Relaxed surfaces of ScNbSi (P4/nmm)

Miller indices refer to the conventional cell with roughly a = 3.9 Å, c = 7.3 Å. A slab's termination, or an adsorbate's site, needn't be the most stable one. Unless it was free, the lattice is the bulk crystal's, which may come from another functional.

A (001) slab (4 Nb, 4 Sc and 4 Si atoms, net moment 1.2 μB), relaxed in r2SCAN:
12
Lattice="3.8901 0 0 0 3.8901 0 0 0 27.5282" pbc="T T F"
Sc 0.973 0.973 7.588
Si 2.918 2.918 8.152
Nb 2.918 0.973 10.059
Nb 0.973 2.918 10.059
Si 0.973 0.973 11.967
Sc 2.918 2.918 12.719
Sc 0.973 0.973 14.809
Si 2.918 2.918 15.562
Nb 2.918 0.973 17.469
Nb 0.973 2.918 17.469
Si 0.973 0.973 19.376
Sc 2.918 2.918 19.94
